Relaxed surfaces of Li2InHP2O8 (P21)

Miller indices refer to the conventional cell with roughly a = 4.9 Å, b = 8.4 Å, c = 7.8 Å, beta = 103.3°. A slab's termination, or an adsorbate's site, needn't be the most stable one. Unless it was free, the lattice is the bulk crystal's, which may come from another functional.

A (101) slab (6 H, 6 In, 12 Li, 48 O and 12 P atoms), relaxed in r2SCAN with the first 30 atoms held:
84
Lattice="8.2468 0 0 0 10.0279 0 0 0 24.9139" pbc="T T F"
H 5.363 7.504 10.478
H 1.24 2.524 10.803
O 0.799 6.092 10.919
O 5.506 1.044 10.962
Li 4.109 9.788 11.44
Li 2.2 4.87 11.475
O 1.718 2.925 11.636
O 4.654 7.953 11.686
O 7.806 0.42 11.78
O 6.759 5.421 11.751
P 6.492 1.11 12.128
P 8.097 6.076 12.133
O 2.582 0.619 12.332
O 3.723 5.661 12.355
In 5.214 4.133 12.46
In 1.09 9.069 12.454
O 6.705 2.555 12.582
O 7.846 7.541 12.559
P 2.369 2.064 12.786
P 3.973 7.126 12.781
O 3.683 2.755 13.134
O 0.531 5.249 13.228
O 2.635 7.781 13.162
O 5.842 0.25 13.278
Li 6.324 8.332 13.439
Li 8.233 3.414 13.474
O 1.382 2.131 13.952
O 4.922 7.11 13.995
H 5.363 0.65 14.111
H 1.24 5.699 14.436
O 0.758 2.943 7.227
O 5.575 7.911 7.336
H 0.966 9.256 7.531
Li 4.273 6.66 7.71
O 1.728 9.732 7.902
Li 2.022 1.845 7.996
O 6.677 2.358 8.094
O 4.622 4.888 8.135
O 7.955 7.48 8.19
P 8.071 2.949 8.402
P 6.533 8.033 8.472
O 3.732 2.495 8.592
O 2.583 7.438 8.614
In 5.296 1.089 8.885
O 7.804 4.429 8.875
In 0.989 5.941 8.879
O 6.722 9.52 8.907
P 3.914 3.98 9.103
P 2.415 8.89 9.096
O 3.721 9.627 9.345
O 2.511 4.538 9.457
O 0.476 2.111 9.557
Li 6.168 5.152 9.611
O 5.991 7.175 9.705
Li 8.238 0.29 9.861
O 1.461 8.995 10.282
O 4.789 3.874 10.382
O 0.665 9.328 14.532
O 5.584 4.207 14.632
Li 4.115 2.884 15.053
O 1.868 6.027 15.209
Li 2.045 8.051 15.303
O 4.599 1.063 15.357
O 6.634 8.664 15.457
O 7.844 3.576 15.568
P 6.538 4.312 15.818
P 8.037 9.223 15.811
In 1.172 2.086 16.028
O 2.598 3.682 16.007
In 5.112 7.262 16.035
O 3.681 8.773 16.038
O 7.855 0.679 16.322
O 6.707 5.765 16.3
P 2.41 5.169 16.442
P 3.948 0.225 16.512
O 3.832 5.722 16.724
O 2.554 0.817 16.82
O 0.498 8.315 16.779
Li 6.145 1.33 16.918
O 5.852 3.47 17.012
Li 0.15 6.542 17.204
H 5.089 3.947 17.382
O 1.452 5.291 17.578
O 4.881 0.231 17.687

A (011) slab (4 H, 4 In, 8 Li, 32 O and 8 P atoms), relaxed in r2SCAN with the first 22 atoms held:
56
Lattice="4.8244 0 0 -1.7741 11.1817 0 0 0 26.8182" pbc="T T F"
O 2.444 7.618 11.348
P 3.348 8.865 11.305
O 0.929 1.634 11.782
Li 0.444 3.529 11.784
O 3.143 0.701 12.539
O 0.421 6.402 12.739
O -1.196 9.271 12.756
P 1.851 1.391 12.977
Li 2.059 7.453 13.243
O -0.578 4.169 13.29
H 3.041 3.338 13.432
Li 2.606 10.715 13.526
O 2.15 2.819 13.574
H 0.009 9.056 13.571
P -0.298 5.579 13.821
O 1.134 0.618 14.079
O 0.9 8.869 14.076
O 3.242 6.319 14.259
Li 0.992 3.524 15.058
O 0.606 5.426 15.06
O 2.122 10.55 15.414
P 1.199 9.338 15.551
Li 3.754 0.477 7.103
O 2.357 1.731 7.576
O 0.382 10.462 7.696
H 2.484 3.062 8.1
P 1.721 0.583 8.358
O 2.613 4.041 8.431
O 0.185 0.774 8.517
Li 0.886 9.738 9.523
O 2.267 0.494 9.817
O -0.836 5.566 9.779
P 3.08 4.335 9.868
In 4.168 0.983 10.518
O 3.805 3.138 10.51
O -0.173 8.473 10.543
O 2.63 9.99 10.551
O 1.836 4.705 10.736
In 0.73 6.523 10.704
In 0.777 0.558 16.122
O 2.536 3.782 16.128
O -0.267 2.338 16.197
In 2.313 5.888 16.198
O 1.889 8.199 16.306
O -0.11 9.745 16.262
O 2.411 1.393 17.025
P 3.244 2.704 17
Li -1.145 8.433 17.138
O -0.818 6.599 17.206
O 1.372 5.767 18.128
H 1.073 8.293 18.302
O 3.523 3.217 18.37
P 0.029 6.423 18.5
O 0.332 7.984 18.84
Li 2.747 4.645 19.264
O -0.691 5.837 19.647

A (111) slab (8 H, 8 In, 16 Li, 64 O and 16 P atoms), relaxed in r2SCAN with the first 59 atoms held:
112
Lattice="9.5543 0 0 -3.3318 9.4582 0 0 0 29.577" pbc="T T F"
O -1.145 4.226 11.441
O 2.569 0.64 11.45
Li 2.4 2.643 11.497
O 5.483 2.739 11.576
Li 6.498 4.392 11.632
In -0.326 6.135 11.946
H 4.634 6.222 11.86
Li 2.427 7.867 12.235
O 6.719 0.108 12.36
Li 0.212 0.329 12.433
O 0.166 2.258 12.428
O 0.484 8.093 12.435
O 3.413 6.269 12.679
P -0.353 9.331 12.764
O 3.116 3.734 12.916
O 1.167 5.295 13.217
P 2.684 5.135 13.407
O -1.67 8.937 13.434
O 3.751 0.877 13.613
In 4.871 2.733 13.613
O 6.046 4.512 13.588
O -1.44 5.952 13.748
P 7.105 0.314 13.825
H 0.17 2.736 13.819
O 8.601 0.109 14.036
O 6.636 1.681 14.326
P 6.839 5.486 14.476
O 3.061 8.609 14.615
O 0.133 3.148 14.775
Li -0.036 5.151 14.821
O 5.973 6.734 14.765
O 3.047 5.246 14.901
Li 4.062 6.899 14.957
H 2.198 8.73 15.184
In -2.762 8.642 15.27
Li 3.323 0.916 15.559
O 4.283 2.615 15.684
O 1.38 1.143 15.759
Li 7.331 2.837 15.758
O 7.285 4.766 15.753
O 0.977 8.777 16.004
P 0.543 2.38 16.089
O 0.68 6.242 16.24
O -1.269 7.803 16.541
P 0.248 7.643 16.732
O 8.78 1.987 16.759
O 1.315 3.384 16.937
In 2.435 5.24 16.938
O 3.61 7.02 16.912
P 4.669 2.822 17.15
H 7.288 5.243 17.144
O 5.678 8.459 17.072
O 6.165 2.617 17.36
O 4.2 4.189 17.651
P 4.403 7.993 17.801
O 3.957 1.659 17.939
O 7.251 5.655 18.099
Li -2.472 7.658 18.146
O 3.537 9.242 18.09
O 1.575 7.742 8.18
H 1.465 8.683 8.379
O 3.085 5.849 8.798
In 2.241 3.934 8.922
Li 5.139 5.54 8.894
O 5.976 7.149 9.042
O 5.712 3.829 9.327
P 2.151 6.943 9.421
O 5.632 1.259 9.541
O 3.574 2.666 9.904
P 5.146 2.645 10.058
O 8.448 2.04 10.226
O 1.06 6.224 10.184
O 2.948 7.918 10.269
In 7.31 0.331 10.397
O 1 3.356 10.428
P 6.264 7.346 10.498
H 2.291 0.026 10.749
O -1.803 7.264 10.871
O 5.747 8.743 10.969
P -0.322 2.959 11.156
O 5.532 6.179 11.312
O 0.641 7.77 18.198
Li 1.638 9.444 18.299
H 3.043 1.752 18.489
In 7.681 1.7 18.637
Li 0.877 3.39 18.862
O 1.749 5.11 18.975
O -1.055 3.636 19.071
O 4.772 7.295 19.104
O 1.844 1.766 19.193
P 7.652 4.881 19.434
Li 4.864 5.236 19.363
O -1.754 8.722 19.611
O 9.201 0.841 19.927
P 1.192 0.708 20.096
O 6.396 4.522 20.159
O -1.014 5.841 20.249
In -0.017 7.704 20.156
O 1.266 9.407 20.237
O 6.504 1.611 20.418
P 2.112 5.336 20.452
O 3.568 5.224 20.758
Li 3.722 7.346 20.818
O 1.622 6.712 20.947
P 5.626 0.59 21.212
O 1.304 4.207 21.251
H 0.366 4.454 21.294
Li 8.179 0.726 21.489
O 1.571 0.855 21.552
O 3.341 9.03 21.702
Li 3.095 1.753 22.086
O 4.88 1.297 22.317
